Relaxed crystal structures

Cd6MnO8 (Fm-3m), relaxed in r2SCAN:
{"group": "Fm-3m", "cell": {"a": 9.259}, "sites": [["Cd", "24d", 0, 0.25, 0.25], ["Mn", "4a", 0, 0, 0], ["O", "8c", 0.25, 0.25, 0.25], ["O", "24e", 0.2091, 0, 0]]}

Ca6MnO8 (Fm-3m), relaxed in r2SCAN:
{"group": "Fm-3m", "cell": {"a": 9.372}, "sites": [["Ca", "24d", 0, 0.25, 0.25], ["Mn", "4a", 0, 0, 0], ["O", "8c", 0.25, 0.25, 0.25], ["O", "24e", 0.2101, 0, 0]]}

Na6MnCl8 (Fm-3m), relaxed in r2SCAN:
{"group": "Fm-3m", "cell": {"a": 11.163}, "sites": [["Na", "24d", 0, 0.25, 0.25], ["Mn", "4a", 0, 0, 0], ["Cl", "8c", 0.25, 0.25, 0.25], ["Cl", "24e", 0.2291, 0, 0]]}

Ni6MnO8 (Fm-3m), relaxed in r2SCAN:
{"group": "Fm-3m", "cell": {"a": 8.29}, "sites": [["Ni", "24d", 0, 0.25, 0.25], ["Mn", "4a", 0, 0, 0], ["O", "8c", 0.25, 0.25, 0.25], ["O", "24e", 0.2293, 0, 0]]}
